Relaxed point defects in Mg3BN3 (P63/mmc)

Each is one defect in a periodic cell, named by the atoms that it adds and removes. Nearby atoms may have rearranged, and its site needn't be the most stable one. Unless it was free, the lattice is the bulk crystal's, which may come from another functional.

One interstitial Kr atom (B14KrMg42N42), relaxed in r2SCAN with the lattice free:
99
Lattice="8.8938 -3.0611 -0.1194 1.7516 -9.2618 -0.079 0.1803 -0.1026 -15.9423" pbc="T T T"
B 7.277 -6.253 -16.003
B 1.948 -3.18 -15.969
B 5.51 -3.228 -15.903
N 9.055 -9.364 -14.804
N 3.72 -6.292 -14.756
N 1.938 -9.352 -14.707
N 5.483 -9.376 -14.733
N 7.298 -6.265 -14.665
N 1.955 -3.208 -14.632
N 5.512 -3.202 -14.568
Mg 7.288 -10.371 -14.108
Mg 5.472 -7.319 -14.085
Mg 9.101 -7.342 -14.119
Mg 7.352 -4.184 -14.065
Mg 1.965 -7.299 -14.007
Mg 3.715 -4.292 -14.01
Mg 1.944 -1.136 -13.991
Mg 7.331 -6.279 -12.19
N 7.296 -10.427 -12.084
N 5.587 -7.353 -12.067
N 9.099 -7.311 -12.088
Mg 5.527 -3.221 -12.112
Mg 5.511 -9.41 -12.047
Mg 9.064 -9.37 -11.999
N 1.97 -7.309 -11.983
N 3.753 -4.249 -11.987
N 7.32 -4.232 -12.034
Mg 1.982 -3.21 -11.97
N 1.965 -1.15 -11.965
Mg 3.801 -6.324 -11.823
Mg 0.19 -0.103 -11.832
Mg 7.288 -10.493 -10.05
Mg 5.756 -7.422 -10.044
Mg 9.114 -7.277 -10.049
Mg 7.29 -4.272 -9.994
Mg 1.983 -7.284 -9.938
Mg 3.776 -4.233 -9.942
Mg 1.987 -1.16 -9.927
N 3.872 -6.345 -9.555
N 9.058 -9.364 -9.481
N 5.551 -9.456 -9.421
N 7.409 -6.287 -9.271
N 1.998 -3.212 -9.299
N 5.555 -3.243 -9.275
N 0.199 -0.115 -9.336
B 4.35 -6.608 -8.326
B 10.706 -12.281 -8.213
B 8.711 -9.257 -8.185
B 5.368 -9.538 -8.09
B 1.783 -3.051 -7.982
B 7.439 -6.215 -7.934
B 5.429 -3.208 -7.943
N 4.878 -6.921 -7.158
N 10.579 -12.096 -6.89
N 8.384 -9.17 -6.894
N 5.172 -9.618 -6.775
Kr 2.407 -5.712 -6.783
N 1.588 -2.912 -6.671
N 7.495 -6.145 -6.588
N 5.312 -3.194 -6.606
Mg 6.614 -8.163 -6.264
Mg 8.769 -11.162 -6.182
Mg 3.625 -8.328 -6.167
Mg 5.528 -5.257 -6.141
Mg 8.963 -4.783 -6.091
Mg 3.458 -2.237 -6.008
Mg 9.292 -7.501 -5.826
N 7.016 -8.182 -4.167
Mg 5.316 -3.137 -4.19
Mg 10.61 -12.23 -4.08
N 8.797 -11.313 -4.127
Mg 5.272 -9.312 -4.061
N 3.508 -8.18 -4.116
Mg 7.125 -6.127 -4.142
N 5.273 -5.183 -4.107
N 8.886 -5.042 -4.064
Mg 3.379 -6.084 -4.01
N 1.505 -5.047 -3.97
N 3.56 -2.101 -3.962
Mg 8.725 -9.307 -3.927
Mg 1.766 -3.016 -3.785
Mg 8.775 -11.37 -2.083
Mg 3.531 -8.197 -2.067
Mg 7 -8.146 -2.093
Mg 5.296 -5.138 -2.064
Mg 8.835 -5.079 -2.029
Mg 1.64 -5.125 -1.949
Mg 3.62 -2.075 -1.939
N 10.635 -12.279 -1.563
N 8.757 -9.272 -1.539
N 5.288 -9.245 -1.472
N 3.475 -6.143 -1.492
N 7.079 -6.139 -1.405
N 1.754 -3.054 -1.369
N 5.328 -3.14 -1.301
B 8.81 -9.271 -0.197
B 5.294 -9.258 -0.128
B 1.754 -9.226 -0.101
B 3.508 -6.165 -0.149
